Relaxed structures from a DFT study of Mn on Mo's site at the coherent twin boundary on (112) in Mo (Im-3m)

They can include metastable forms and reference structures, such as a clean host or a free molecule. Learned potentials proposed many of the starting structures, and made any amorphous part.

A guest at one site (MnMo167, net moment 3.2 μB), relaxed in r2SCAN with the slip held:
168
Lattice="0 -8.9119 0 8.1861 4.4559 0 0 0 36.1514" pbc="T T T"
Mn 0.909 -6.684 1.233
Mo 3.656 -6.684 1.232
Mo 0.91 -2.228 1.234
Mo 3.639 -2.228 1.236
Mo 6.35 -2.228 1.234
Mo 6.365 2.228 1.229
Mo 2.71 -4.482 2.503
Mo 5.457 -4.456 2.52
Mo 2.71 0.026 2.503
Mo 5.457 0 2.52
Mo 8.178 0.018 2.525
Mo 8.178 4.438 2.525
Mo 1.827 -6.684 3.822
Mo 1.829 -2.228 3.808
Mo 4.539 -2.228 3.801
Mo 7.301 -2.228 3.778
Mo 4.556 2.228 3.807
Mo 7.278 2.228 3.808
Mo 0.917 -4.454 5.085
Mo 3.648 -4.454 5.084
Mo 6.373 -4.452 5.086
Mo 0.917 -0.002 5.085
Mo 3.648 -0.002 5.084
Mo 6.373 -0.004 5.086
Mo 2.721 -6.684 6.373
Mo 2.722 -2.228 6.372
Mo 5.457 -2.228 6.361
Mo 8.177 -2.228 6.374
Mo 5.451 2.228 6.368
Mo 8.179 2.228 6.368
Mo 1.823 -4.456 7.623
Mo 4.55 -4.456 7.625
Mo 7.279 -4.456 7.626
Mo 1.823 0 7.623
Mo 4.55 0 7.625
Mo 7.279 0 7.626
Mo 0.9 -6.684 8.982
Mo 3.629 -6.684 8.981
Mo 0.901 -2.228 8.983
Mo 3.63 -2.228 8.98
Mo 6.357 -2.228 8.981
Mo 6.358 2.228 8.983
Mo 1.825 -4.455 10.34
Mo 4.555 -4.456 10.341
Mo 7.282 -4.456 10.34
Mo 1.825 -0.001 10.34
Mo 4.555 0 10.341
Mo 7.282 0 10.34
Mo 2.723 -6.684 11.593
Mo 2.724 -2.228 11.593
Mo 5.452 -2.228 11.593
Mo 8.18 -2.228 11.593
Mo 5.452 2.228 11.593
Mo 8.181 2.228 11.594
Mo 0.92 -4.456 12.881
Mo 3.649 -4.456 12.88
Mo 6.378 -4.456 12.882
Mo 0.92 0 12.881
Mo 3.649 0 12.88
Mo 6.378 0 12.882
Mo 1.825 -6.684 14.16
Mo 1.824 -2.228 14.16
Mo 4.553 -2.228 14.16
Mo 7.282 -2.228 14.16
Mo 4.553 2.228 14.16
Mo 7.282 2.228 14.16
Mo -0.001 -4.456 15.452
Mo 2.728 -4.456 15.452
Mo 5.457 -4.456 15.451
Mo -0.001 0 15.452
Mo 2.728 0 15.452
Mo 5.457 0 15.451
Mo 0.909 -6.684 16.739
Mo 3.638 -6.684 16.739
Mo 0.909 -2.228 16.738
Mo 3.638 -2.228 16.739
Mo 6.366 -2.228 16.739
Mo 6.366 2.228 16.738
Mo 1.819 -4.456 18.023
Mo 4.548 -4.456 18.023
Mo 7.277 -4.456 18.023
Mo 1.819 0 18.023
Mo 4.548 0 18.023
Mo 7.277 0 18.023
Mo 0 -6.684 19.308
Mo 2.729 -6.684 19.308
Mo 0 -2.228 19.308
Mo 2.729 -2.228 19.308
Mo 5.458 -2.228 19.308
Mo 5.458 2.228 19.308
Mo 0.91 -4.456 20.595
Mo 3.639 -4.456 20.595
Mo 6.368 -4.456 20.595
Mo 0.91 0 20.595
Mo 3.639 0 20.595
Mo 6.368 0 20.595
Mo 1.814 -6.684 21.886
Mo 1.814 -2.228 21.886
Mo 4.542 -2.228 21.886
Mo 7.271 -2.228 21.886
Mo 4.542 2.228 21.886
Mo 7.271 2.228 21.886
Mo 2.718 -4.456 23.166
Mo 5.447 -4.456 23.165
Mo 8.176 -4.456 23.166
Mo 2.718 0 23.166
Mo 5.447 0 23.165
Mo 8.176 0 23.166
Mo 0.914 -6.684 24.453
Mo 3.643 -6.684 24.453
Mo 0.914 -2.228 24.453
Mo 3.643 -2.228 24.453
Mo 6.372 -2.228 24.453
Mo 6.372 2.228 24.453
Mo 1.813 -4.456 25.708
Mo 4.542 -4.456 25.707
Mo 7.27 -4.456 25.707
Mo 1.813 0 25.708
Mo 4.542 0 25.707
Mo 7.27 0 25.707
Mo 0.009 -6.684 27.065
Mo 2.737 -6.684 27.064
Mo 0.009 -2.228 27.065
Mo 2.738 -2.228 27.064
Mo 5.467 -2.228 27.064
Mo 5.466 2.228 27.064
Mo 1.814 -4.456 28.422
Mo 4.542 -4.456 28.419
Mo 7.272 -4.456 28.42
Mo 1.814 0 28.422
Mo 4.542 0 28.419
Mo 7.272 0 28.42
Mo 0.915 -6.684 29.677
Mo 3.646 -6.684 29.677
Mo 0.916 -2.228 29.676
Mo 3.644 -2.228 29.676
Mo 6.372 -2.228 29.676
Mo 6.372 2.228 29.678
Mo 2.721 -4.457 30.963
Mo 5.45 -4.455 30.963
Mo 8.177 -4.456 30.965
Mo 2.721 0.001 30.963
Mo 5.45 -0.001 30.963
Mo 8.177 0 30.965
Mo 1.816 -6.684 32.239
Mo 1.815 -2.228 32.246
Mo 4.544 -2.228 32.246
Mo 7.272 -2.228 32.242
Mo 7.272 2.228 32.242
Mo 4.538 2.228 32.251
Mo 0.912 -4.454 33.533
Mo 3.643 -4.46 33.531
Mo 6.367 -4.459 33.532
Mo 0.912 -0.002 33.533
Mo 3.643 0.004 33.531
Mo 6.367 0.003 33.532
Mo 2.709 -6.684 34.847
Mo 2.732 -2.228 34.818
Mo 5.454 -2.228 34.82
Mo 8.183 -2.228 34.801
Mo 5.472 2.228 34.824
Mo 8.181 2.228 34.818
Mo 4.548 -4.456 36.1
Mo 1.827 -4.439 36.093
Mo 7.295 -4.43 36.116
Mo 1.827 -0.016 36.093
Mo 4.548 0 36.1
Mo 7.295 -0.026 36.116

A guest at one site (MnMo167, net moment 2.9 μB), relaxed in r2SCAN with the slip held:
168
Lattice="0 -8.9119 0 8.1861 4.4559 0 0 0 36.1514" pbc="T T T"
Mo 0.906 -6.684 1.238
Mo 3.638 -6.684 1.238
Mo 0.908 -2.228 1.238
Mo 3.635 -2.228 1.237
Mo 6.364 -2.228 1.238
Mo 6.364 2.228 1.239
Mo -0.001 -4.455 2.525
Mo 2.728 -4.457 2.523
Mo 5.457 -4.454 2.523
Mo -0.001 0 2.525
Mo 2.728 0.001 2.523
Mo 5.457 -0.002 2.523
Mo 1.824 -6.684 3.815
Mo 1.824 -2.228 3.817
Mo 4.551 -2.228 3.817
Mo 7.281 -2.228 3.811
Mo 4.549 2.228 3.824
Mo 7.28 2.228 3.812
Mo 0.919 -4.454 5.092
Mo 3.65 -4.461 5.093
Mo 6.378 -4.455 5.095
Mo 0.919 -0.002 5.092
Mo 3.65 0.005 5.093
Mo 6.378 -0.001 5.095
Mo 2.708 -6.684 6.397
Mo 2.722 -2.228 6.379
Mo 5.448 -2.228 6.379
Mo 8.184 -2.228 6.376
Mo 5.464 2.228 6.386
Mo 8.18 2.228 6.38
Mo 1.828 -4.455 7.637
Mo 4.553 -4.46 7.628
Mo 7.296 -4.438 7.647
Mo 1.828 -0.001 7.637
Mo 4.553 0.004 7.628
Mo 7.296 -0.018 7.647
Mn 0.864 -6.684 8.986
Mo 3.644 -6.684 8.986
Mo 0.902 -2.228 8.986
Mo 3.64 -2.228 8.986
Mo 6.303 -2.228 8.986
Mo 6.372 2.228 8.986
Mo 1.828 -4.455 10.335
Mo 4.553 -4.46 10.344
Mo 7.296 -4.438 10.325
Mo 1.828 -0.001 10.335
Mo 4.553 0.004 10.344
Mo 7.296 -0.018 10.325
Mo 2.708 -6.684 11.575
Mo 2.722 -2.228 11.593
Mo 5.448 -2.228 11.593
Mo 8.184 -2.228 11.595
Mo 5.464 2.228 11.586
Mo 8.18 2.228 11.592
Mo 0.919 -4.454 12.88
Mo 3.65 -4.461 12.879
Mo 6.378 -4.455 12.877
Mo 0.919 -0.002 12.88
Mo 3.65 0.005 12.879
Mo 6.378 -0.001 12.877
Mo 4.549 2.228 14.148
Mo 1.824 -6.684 14.157
Mo 1.824 -2.228 14.155
Mo 4.551 -2.228 14.155
Mo 7.281 -2.228 14.16
Mo 7.28 2.228 14.16
Mo -0.001 -4.455 15.447
Mo 2.728 -4.457 15.449
Mo 5.457 -4.454 15.449
Mo -0.001 0 15.447
Mo 2.728 0.001 15.449
Mo 5.457 -0.002 15.449
Mo 0.906 -6.684 16.734
Mo 3.638 -6.684 16.734
Mo 0.908 -2.228 16.734
Mo 3.635 -2.228 16.734
Mo 6.364 -2.228 16.734
Mo 6.364 2.228 16.733
Mo 1.817 -4.456 18.019
Mo 4.546 -4.456 18.021
Mo 7.275 -4.456 18.021
Mo 1.817 0 18.019
Mo 4.546 0 18.021
Mo 7.275 0 18.021
Mo 2.727 -6.684 19.305
Mo 2.727 -2.228 19.306
Mo 5.456 -2.228 19.305
Mo 8.185 -2.228 19.305
Mo 5.456 2.228 19.306
Mo 8.184 2.228 19.305
Mo 0.909 -4.456 20.593
Mo 3.638 -4.456 20.592
Mo 6.366 -4.456 20.593
Mo 0.909 0 20.593
Mo 3.638 0 20.592
Mo 6.366 0 20.593
Mo 1.814 -6.684 21.883
Mo 1.813 -2.228 21.883
Mo 4.542 -2.228 21.883
Mo 7.27 -2.228 21.883
Mo 4.542 2.228 21.883
Mo 7.27 2.228 21.883
Mo 2.719 -4.456 23.163
Mo 5.447 -4.456 23.163
Mo 8.176 -4.456 23.163
Mo 2.719 0 23.163
Mo 5.447 0 23.163
Mo 8.176 0 23.163
Mo 0.916 -6.684 24.451
Mo 3.645 -6.684 24.451
Mo 0.917 -2.228 24.45
Mo 3.645 -2.228 24.451
Mo 6.374 -2.228 24.451
Mo 6.374 2.228 24.45
Mo 1.816 -4.456 25.705
Mo 4.545 -4.456 25.705
Mo 7.274 -4.456 25.705
Mo 1.816 0 25.705
Mo 4.545 0 25.705
Mo 7.274 0 25.705
Mo 0.017 -6.684 27.062
Mo 2.747 -6.684 27.062
Mo 0.017 -2.228 27.062
Mo 2.746 -2.228 27.062
Mo 5.475 -2.228 27.062
Mo 5.475 2.228 27.062
Mo 1.816 -4.456 28.419
Mo 4.545 -4.456 28.419
Mo 7.274 -4.456 28.418
Mo 1.816 0 28.419
Mo 4.545 0 28.419
Mo 7.274 0 28.418
Mo 0.916 -6.684 29.672
Mo 3.645 -6.684 29.672
Mo 0.917 -2.228 29.673
Mo 3.645 -2.228 29.673
Mo 6.374 -2.228 29.673
Mo 6.374 2.228 29.673
Mo 2.719 -4.456 30.96
Mo 5.447 -4.456 30.96
Mo 8.176 -4.456 30.96
Mo 2.719 0 30.96
Mo 5.447 0 30.96
Mo 8.176 0 30.96
Mo 1.814 -6.684 32.24
Mo 1.813 -2.228 32.24
Mo 4.542 -2.228 32.24
Mo 7.27 -2.228 32.24
Mo 4.542 2.228 32.241
Mo 7.27 2.228 32.24
Mo 0.909 -4.456 33.531
Mo 3.638 -4.456 33.531
Mo 6.366 -4.456 33.531
Mo 0.909 0 33.531
Mo 3.638 0 33.531
Mo 6.366 0 33.531
Mo 2.727 -6.684 34.818
Mo 2.727 -2.228 34.818
Mo 5.456 -2.228 34.819
Mo 8.185 -2.228 34.819
Mo 5.456 2.228 34.817
Mo 8.184 2.228 34.819
Mo 1.817 -4.456 36.104
Mo 4.546 -4.456 36.103
Mo 7.275 -4.456 36.102
Mo 1.817 0 36.104
Mo 4.546 0 36.103
Mo 7.275 0 36.102

A guest at one site (MnMo167, net moment 3 μB), relaxed in r2SCAN with the slip held:
168
Lattice="0 -8.9119 0 8.1861 4.4559 0 0 0 36.1514" pbc="T T T"
Mo 0.906 -6.684 1.24
Mo 3.636 -6.685 1.239
Mo 0.906 -2.228 1.24
Mo 3.636 -2.227 1.239
Mo 6.367 -2.229 1.239
Mo 6.367 2.229 1.239
Mo 2.728 -4.456 2.528
Mo 5.458 -4.456 2.528
Mo 0.002 0 2.528
Mo 2.731 0 2.518
Mo 5.451 0 2.533
Mo 8.184 0 2.523
Mo 1.828 -6.68 3.815
Mo 1.828 -2.232 3.815
Mo 4.56 -2.223 3.814
Mo 7.283 -2.225 3.815
Mo 4.56 2.223 3.814
Mo 7.283 2.225 3.815
Mo 0.92 -4.456 5.095
Mo 3.659 -4.456 5.092
Mo 6.378 -4.456 5.1
Mo 0.915 0 5.072
Mo 3.632 0 5.123
Mo 6.396 0 5.102
Mo 0.02 -6.715 6.397
Mo 2.74 -6.672 6.375
Mo 0.02 -2.197 6.397
Mo 2.74 -2.24 6.375
Mo 5.464 -2.228 6.379
Mo 5.464 2.228 6.379
Mo 1.834 -4.456 7.623
Mo 4.572 -4.456 7.639
Mo 7.291 -4.456 7.645
Mn 1.878 0 7.601
Mo 4.595 0 7.632
Mo 7.302 0 7.636
Mo 0.891 -6.682 8.997
Mo 3.618 -6.705 8.963
Mo 0.891 -2.23 8.997
Mo 3.618 -2.207 8.963
Mo 6.358 -2.228 8.994
Mo 6.358 2.228 8.994
Mo 1.814 -4.456 10.332
Mo 4.529 -4.456 10.336
Mo 1.799 0 10.294
Mo 4.55 0 10.342
Mo 7.274 0 10.343
Mo 7.264 -4.456 10.352
Mo 2.716 -6.692 11.592
Mo 2.716 -2.22 11.592
Mo 5.441 -2.227 11.594
Mo 8.173 -2.226 11.59
Mo 5.441 2.227 11.594
Mo 8.173 2.226 11.59
Mo 0.916 -4.456 12.877
Mo 3.637 -4.456 12.872
Mo 6.366 -4.456 12.881
Mo 0.911 0 12.869
Mo 3.635 0 12.867
Mo 6.371 0 12.883
Mo 1.82 -6.684 14.156
Mo 1.82 -2.228 14.156
Mo 4.548 -2.227 14.159
Mo 7.278 -2.229 14.157
Mo 4.548 2.227 14.159
Mo 7.278 2.229 14.157
Mo 2.726 -4.456 15.447
Mo 5.453 -4.456 15.448
Mo 8.184 -4.456 15.449
Mo 2.723 0 15.446
Mo 5.452 0 15.445
Mo 8.184 0 15.45
Mo 0.908 -6.684 16.735
Mo 3.637 -6.684 16.735
Mo 0.908 -2.228 16.735
Mo 3.637 -2.227 16.735
Mo 6.366 -2.228 16.737
Mo 6.366 2.228 16.737
Mo 1.821 -4.456 18.021
Mo 4.549 -4.456 18.02
Mo 7.277 -4.456 18.019
Mo 1.821 0 18.02
Mo 4.548 0 18.02
Mo 7.277 0 18.019
Mo 0.004 -6.684 19.305
Mo 2.732 -6.684 19.305
Mo 0.004 -2.228 19.305
Mo 2.732 -2.228 19.305
Mo 5.461 -2.228 19.305
Mo 5.461 2.228 19.305
Mo 0.914 -4.456 20.592
Mo 3.644 -4.456 20.592
Mo 6.372 -4.456 20.593
Mo 0.915 0 20.592
Mo 3.644 0 20.592
Mo 6.373 0 20.593
Mo 1.82 -6.684 21.883
Mo 1.82 -2.228 21.883
Mo 4.548 -2.228 21.883
Mo 7.277 -2.228 21.883
Mo 4.548 2.228 21.883
Mo 7.277 2.228 21.883
Mo 2.726 -4.456 23.163
Mo 5.454 -4.456 23.163
Mo 8.183 -4.456 23.163
Mo 2.726 0 23.163
Mo 5.454 0 23.163
Mo 8.183 0 23.163
Mo 0.923 -6.684 24.45
Mo 3.652 -6.684 24.45
Mo 0.923 -2.228 24.45
Mo 3.652 -2.228 24.45
Mo 6.38 -2.228 24.45
Mo 6.38 2.228 24.45
Mo 1.824 -4.456 25.705
Mo 4.552 -4.456 25.705
Mo 7.281 -4.456 25.705
Mo 1.824 0 25.705
Mo 4.553 0 25.705
Mo 7.281 0 25.706
Mo 0.016 -6.684 27.061
Mo 2.744 -6.684 27.061
Mo 0.016 -2.228 27.061
Mo 2.744 -2.228 27.061
Mo 5.474 -2.228 27.061
Mo 5.474 2.228 27.061
Mo 1.807 -4.456 28.419
Mo 4.536 -4.456 28.42
Mo 7.265 -4.456 28.418
Mo 1.807 0 28.42
Mo 4.537 0 28.419
Mo 7.264 0 28.42
Mo 0.909 -6.684 29.673
Mo 3.637 -6.684 29.672
Mo 0.909 -2.228 29.673
Mo 3.637 -2.228 29.672
Mo 6.366 -2.228 29.673
Mo 6.366 2.228 29.673
Mo 2.711 -4.456 30.961
Mo 5.439 -4.456 30.96
Mo 8.168 -4.456 30.962
Mo 2.712 0 30.96
Mo 5.439 0 30.961
Mo 8.169 0 30.961
Mo 1.806 -6.684 32.24
Mo 1.806 -2.228 32.24
Mo 4.536 -2.229 32.242
Mo 7.263 -2.228 32.24
Mo 4.536 2.229 32.242
Mo 7.263 2.228 32.24
Mo 0.902 -4.456 33.532
Mo 3.631 -4.456 33.531
Mo 6.361 -4.456 33.533
Mo 0.903 0 33.53
Mo 3.63 0 33.532
Mo 6.36 0 33.531
Mo 2.722 -6.684 34.819
Mo 2.722 -2.227 34.819
Mo 5.45 -2.228 34.817
Mo 8.18 -2.228 34.817
Mo 5.45 2.228 34.817
Mo 8.18 2.228 34.817
Mo 1.815 -4.456 36.104
Mo 4.542 -4.456 36.105
Mo 7.27 -4.456 36.103
Mo 1.815 0 36.108
Mo 4.545 0 36.104
Mo 7.27 0 36.106

A guest at one site (MnMo167, net moment 3 μB), relaxed in r2SCAN with the slip held:
168
Lattice="0 -8.9119 0 8.1861 4.4559 0 0 0 36.1514" pbc="T T T"
Mo 0.913 -6.684 1.233
Mo 3.635 -6.684 1.245
Mo 0.911 -2.228 1.241
Mo 3.64 -2.228 1.241
Mo 6.369 -2.228 1.238
Mo 6.368 2.228 1.237
Mo 0.001 -4.453 2.523
Mo 2.733 -4.46 2.521
Mo 5.456 -4.458 2.523
Mo 0.001 -0.003 2.523
Mo 2.733 0.004 2.521
Mo 5.456 0.002 2.523
Mo 1.805 -6.684 3.836
Mo 1.826 -2.228 3.813
Mo 4.548 -2.228 3.817
Mo 7.276 -2.228 3.792
Mo 4.566 2.228 3.82
Mo 7.274 2.228 3.812
Mo 3.646 -4.457 5.089
Mo 0.922 -4.439 5.079
Mo 6.392 -4.43 5.107
Mo 0.922 -0.017 5.079
Mo 3.646 0.001 5.089
Mo 6.392 -0.026 5.107
Mo 2.729 -6.684 6.369
Mo 2.712 -2.228 6.382
Mo 5.429 -2.228 6.375
Mn 8.178 -2.228 6.372
Mo 5.447 2.228 6.377
Mo 8.17 2.228 6.376
Mo 1.79 -4.481 7.61
Mo 4.542 -4.458 7.629
Mo 7.262 -4.464 7.642
Mo 1.79 0.025 7.61
Mo 4.542 0.002 7.629
Mo 7.262 0.008 7.642
Mo 0.911 -6.684 8.994
Mo 3.631 -6.684 8.981
Mo 0.899 -2.228 8.982
Mo 3.615 -2.228 8.979
Mo 6.367 -2.228 8.96
Mo 6.35 2.228 8.985
Mo 1.831 -4.457 10.335
Mo 4.558 -4.454 10.34
Mo 7.288 -4.457 10.341
Mo 1.831 0.001 10.335
Mo 4.558 -0.002 10.34
Mo 7.288 0.001 10.341
Mo 2.727 -6.684 11.594
Mo 2.723 -2.228 11.592
Mo 5.457 -2.228 11.588
Mo 8.182 -2.228 11.59
Mo 5.454 2.228 11.594
Mo 8.184 2.228 11.587
Mo 0.923 -4.457 12.879
Mo 3.652 -4.454 12.878
Mo 6.38 -4.456 12.879
Mo 0.923 0.001 12.879
Mo 3.652 -0.002 12.878
Mo 6.38 0 12.879
Mo 1.825 -6.684 14.157
Mo 1.825 -2.228 14.158
Mo 4.555 -2.228 14.158
Mo 7.283 -2.228 14.157
Mo 4.554 2.228 14.16
Mo 7.283 2.228 14.158
Mo 2.729 -4.455 15.45
Mo 5.457 -4.455 15.45
Mo 2.729 -0.001 15.45
Mo 5.457 0 15.45
Mo -0.001 -4.456 15.451
Mo -0.001 0 15.451
Mo 0.909 -6.684 16.736
Mo 3.637 -6.684 16.736
Mo 0.908 -2.228 16.737
Mo 3.637 -2.228 16.736
Mo 6.366 -2.228 16.737
Mo 6.366 2.228 16.737
Mo 1.818 -4.456 18.022
Mo 4.547 -4.456 18.022
Mo 7.275 -4.456 18.021
Mo 1.818 0 18.022
Mo 4.547 0 18.022
Mo 7.275 0 18.021
Mo 2.728 -6.684 19.307
Mo 2.727 -2.228 19.306
Mo 5.456 -2.228 19.307
Mo 8.185 -2.228 19.306
Mo 5.456 2.228 19.306
Mo 8.185 2.228 19.306
Mo 0.908 -4.456 20.593
Mo 3.637 -4.456 20.594
Mo 6.366 -4.456 20.594
Mo 0.908 0 20.593
Mo 3.637 0 20.594
Mo 6.366 0 20.594
Mo 1.812 -6.684 21.884
Mo 1.812 -2.228 21.884
Mo 4.54 -2.228 21.884
Mo 7.269 -2.228 21.885
Mo 4.541 2.228 21.885
Mo 7.269 2.228 21.884
Mo 2.716 -4.456 23.164
Mo 5.445 -4.456 23.164
Mo 8.174 -4.456 23.164
Mo 2.716 0 23.164
Mo 5.445 0 23.164
Mo 8.174 0 23.164
Mo 0.913 -6.684 24.451
Mo 3.642 -6.684 24.451
Mo 0.913 -2.228 24.451
Mo 3.642 -2.228 24.451
Mo 6.37 -2.228 24.451
Mo 6.37 2.228 24.452
Mo 1.812 -4.456 25.706
Mo 4.54 -4.456 25.705
Mo 7.269 -4.456 25.706
Mo 1.812 0 25.706
Mo 4.54 0 25.705
Mo 7.269 0 25.706
Mo 0.009 -6.684 27.062
Mo 2.738 -6.684 27.062
Mo 0.01 -2.228 27.063
Mo 2.738 -2.228 27.062
Mo 5.467 -2.228 27.062
Mo 5.467 2.228 27.063
Mo 1.816 -4.456 28.419
Mo 4.546 -4.455 28.419
Mo 7.274 -4.455 28.42
Mo 1.816 0.001 28.419
Mo 4.546 -0.001 28.419
Mo 7.274 0 28.42
Mo 0.919 -6.684 29.675
Mo 3.647 -6.684 29.674
Mo 0.918 -2.228 29.674
Mo 3.646 -2.228 29.674
Mo 6.376 -2.228 29.675
Mo 6.375 2.228 29.674
Mo 2.723 -4.455 30.962
Mo 5.45 -4.456 30.961
Mo 8.18 -4.456 30.961
Mo 2.723 0 30.962
Mo 5.45 0 30.961
Mo 8.18 0 30.961
Mo 1.817 -6.684 32.241
Mo 1.817 -2.228 32.24
Mo 4.547 -2.228 32.242
Mo 7.275 -2.228 32.24
Mo 4.547 2.228 32.241
Mo 7.274 2.228 32.241
Mo 0.914 -4.457 33.532
Mo 3.642 -4.456 33.531
Mo 6.372 -4.457 33.53
Mo 0.914 0.001 33.532
Mo 3.642 0 33.531
Mo 6.372 0.001 33.53
Mo 0.003 -6.684 34.821
Mo 2.734 -6.684 34.82
Mo 0.005 -2.228 34.82
Mo 2.732 -2.228 34.82
Mo 5.46 -2.228 34.818
Mo 5.46 2.228 34.821
Mo 1.824 -4.457 36.104
Mo 4.554 -4.455 36.103
Mo 7.28 -4.455 36.106
Mo 1.824 0.001 36.104
Mo 4.554 -0.001 36.103
Mo 7.28 -0.001 36.106

A guest at one site (MnMo167, net moment 3.3 μB), relaxed in r2SCAN with the slip held:
168
Lattice="0 -8.9119 0 8.1861 4.4559 0 0 0 36.1514" pbc="T T T"
Mo 0.901 -6.667 1.239
Mo 3.619 -6.71 1.217
Mo 0.901 -2.245 1.239
Mo 3.619 -2.202 1.217
Mo 6.367 -2.228 1.232
Mo 6.367 2.228 1.232
Mo 2.733 -4.456 2.517
Mo 5.443 -4.456 2.51
Mo 0.019 0 2.488
Mo 2.73 0 2.534
Mo 5.46 0 2.515
Mo 8.182 0 2.518
Mo 1.822 -6.682 3.806
Mo 1.822 -2.23 3.806
Mo 4.553 -2.23 3.805
Mo 7.277 -2.231 3.807
Mo 4.553 2.23 3.805
Mo 7.277 2.231 3.807
Mo 0.918 -4.456 5.081
Mo 3.647 -4.456 5.085
Mo 6.381 -4.456 5.076
Mo 0.915 0 5.086
Mo 3.649 0 5.084
Mo 6.375 0 5.081
Mo 2.721 -6.684 6.369
Mo 2.721 -2.228 6.369
Mo 5.448 -2.228 6.372
Mo 8.178 -2.229 6.372
Mo 5.448 2.228 6.372
Mo 8.178 2.229 6.372
Mo 1.823 -4.456 7.626
Mo 4.553 -4.456 7.624
Mo 7.279 -4.456 7.624
Mo 1.825 0 7.622
Mo 4.551 0 7.628
Mo 7.28 0 7.626
Mo 0.9 -6.685 8.983
Mo 3.629 -6.683 8.984
Mo 0.9 -2.227 8.983
Mo 3.629 -2.228 8.984
Mo 6.358 -2.228 8.984
Mo 6.358 2.228 8.984
Mo 1.826 -4.456 10.341
Mo 4.554 -4.456 10.34
Mo 7.283 -4.456 10.34
Mo 1.826 0 10.339
Mo 4.555 0 10.341
Mo 7.284 0 10.34
Mo 2.724 -6.684 11.594
Mo 2.724 -2.228 11.594
Mo 5.453 -2.228 11.595
Mo 8.181 -2.228 11.594
Mo 5.453 2.228 11.595
Mo 8.181 2.228 11.594
Mo 0.921 -4.456 12.882
Mo 3.649 -4.456 12.882
Mo 6.378 -4.456 12.882
Mo 0.921 0 12.881
Mo 3.649 0 12.882
Mo 6.378 0 12.882
Mo 1.825 -6.684 14.161
Mo 1.825 -2.228 14.161
Mo 4.554 -2.228 14.161
Mo 7.282 -2.228 14.161
Mo 4.554 2.228 14.161
Mo 7.282 2.228 14.161
Mo -0.001 -4.456 15.452
Mo 2.728 -4.456 15.452
Mo 5.457 -4.456 15.452
Mo 0 0 15.452
Mo 2.728 0 15.452
Mo 5.457 0 15.452
Mo 0.909 -6.684 16.739
Mo 3.638 -6.684 16.739
Mo 0.909 -2.228 16.739
Mo 3.638 -2.228 16.739
Mo 6.367 -2.228 16.739
Mo 6.367 2.228 16.739
Mo 1.819 -4.456 18.024
Mo 4.548 -4.456 18.024
Mo 7.276 -4.456 18.024
Mo 1.819 0 18.024
Mo 4.548 0 18.024
Mo 7.277 0 18.024
Mo 0 -6.684 19.309
Mo 2.729 -6.684 19.309
Mo 0 -2.228 19.309
Mo 2.729 -2.228 19.309
Mo 5.458 -2.228 19.309
Mo 5.458 2.228 19.309
Mo 0.91 -4.456 20.595
Mo 3.639 -4.456 20.596
Mo 6.367 -4.456 20.596
Mo 0.91 0 20.595
Mo 3.639 0 20.596
Mo 6.368 0 20.595
Mo 1.813 -6.684 21.887
Mo 1.813 -2.228 21.887
Mo 4.542 -2.228 21.887
Mo 7.271 -2.228 21.887
Mo 4.542 2.228 21.887
Mo 7.271 2.228 21.887
Mo 2.717 -4.456 23.166
Mo 5.446 -4.456 23.166
Mo 8.176 -4.456 23.166
Mo 2.717 0 23.166
Mo 5.447 0 23.166
Mo 8.175 0 23.166
Mo 0.914 -6.684 24.454
Mo 3.643 -6.684 24.454
Mo 0.914 -2.228 24.454
Mo 3.643 -2.228 24.454
Mo 6.371 -2.228 24.453
Mo 6.371 2.228 24.453
Mo 1.812 -4.456 25.707
Mo 4.54 -4.456 25.707
Mo 7.269 -4.456 25.707
Mo 1.813 0 25.708
Mo 4.542 0 25.707
Mo 7.27 0 25.708
Mo 0.009 -6.683 27.063
Mo 2.738 -6.685 27.065
Mo 0.009 -2.228 27.063
Mo 2.738 -2.227 27.065
Mo 5.466 -2.228 27.063
Mo 5.466 2.228 27.063
Mo 1.815 -4.456 28.422
Mo 4.544 -4.456 28.422
Mo 7.273 -4.456 28.42
Mo 1.814 0 28.426
Mo 4.545 0 28.423
Mo 7.271 0 28.424
Mo 0.917 -6.684 29.678
Mo 3.646 -6.685 29.676
Mo 0.917 -2.228 29.678
Mo 3.646 -2.227 29.676
Mo 6.376 -2.228 29.676
Mo 6.376 2.228 29.676
Mo 2.72 -4.456 30.967
Mo 5.45 -4.456 30.966
Mo 8.176 -4.456 30.964
Mo 2.723 0 30.962
Mo 5.443 0 30.971
Mo 8.178 0 30.963
Mo 1.816 -6.682 32.242
Mo 1.816 -2.23 32.242
Mo 4.547 -2.225 32.24
Mo 7.271 -2.225 32.242
Mo 4.547 2.225 32.24
Mo 7.271 2.225 32.242
Mo 0.906 -4.456 33.531
Mo 3.643 -4.456 33.53
Mo 6.365 -4.456 33.533
Mo 0.909 0 33.514
Mo 6.382 0 33.538
Mo 3.62 0 33.559
Mo 0.019 -6.71 34.831
Mo 2.737 -6.667 34.808
Mo 0.019 -2.202 34.831
Mo 2.737 -2.245 34.808
Mo 5.458 -2.228 34.815
Mo 5.458 2.228 34.815
Mo 1.819 -4.456 36.1
Mo 4.549 -4.456 36.103
Mo 7.26 -4.456 36.1
Mn 1.819 0 36.1
Mo 4.564 0 36.099
Mo 7.276 0 36.096
